Relaxed crystal structures

Ho3CuGeS7 (P63), relaxed in r2SCAN:
{"group": "P6_3", "cell": {"a": 9.745, "c": 5.897}, "sites": [["Ho", "6c", 0.1404, 0.359, 0], ["Cu", "2a", 0, 0, 0.415], ["Ge", "2b", "1/3", "2/3", 0.5798], ["S", "2b", "1/3", "2/3", 0.2065], ["S", "6c", 0.0967, 0.5738, 0.7405], ["S", "6c", 0.106, 0.2601, 0.4423]]}

Tb3CuSnS7 (P63), relaxed in r2SCAN:
{"group": "P6_3", "cell": {"a": 9.746, "c": 6.246}, "sites": [["Tb", "6c", 0.1526, 0.3601, 0], ["Cu", "2a", 0, 0, 0.1133], ["Sn", "2b", "1/3", "2/3", 0.4348], ["S", "2b", "1/3", "2/3", 0.8157], ["S", "6c", 0.0829, 0.561, 0.2556], ["S", "6c", 0.1156, 0.2605, 0.5805]]}

Y3CuSnSe7 (P63), relaxed in r2SCAN:
{"group": "P6_3", "cell": {"a": 10.202, "c": 6.512}, "sites": [["Y", "6c", 0.1538, 0.3583, 0], ["Cu", "2a", 0, 0, 0.395], ["Sn", "2b", "1/3", "2/3", 0.5705], ["Se", "2b", "1/3", "2/3", 0.1826], ["Se", "6c", 0.0802, 0.559, 0.7512], ["Se", "6c", 0.1178, 0.263, 0.4221]]}

LiHo3GeS7 (P63), relaxed in r2SCAN:
{"group": "P6_3", "cell": {"a": 9.658, "c": 5.965}, "sites": [["Ho", "6c", 0.1469, 0.3612, 0], ["Li", "2a", 0, 0, 0.196], ["Ge", "2b", "1/3", "2/3", 0.5745], ["S", "2b", "1/3", "2/3", 0.2045], ["S", "6c", 0.0945, 0.5701, 0.7335], ["S", "6c", 0.1053, 0.2491, 0.4237]]}
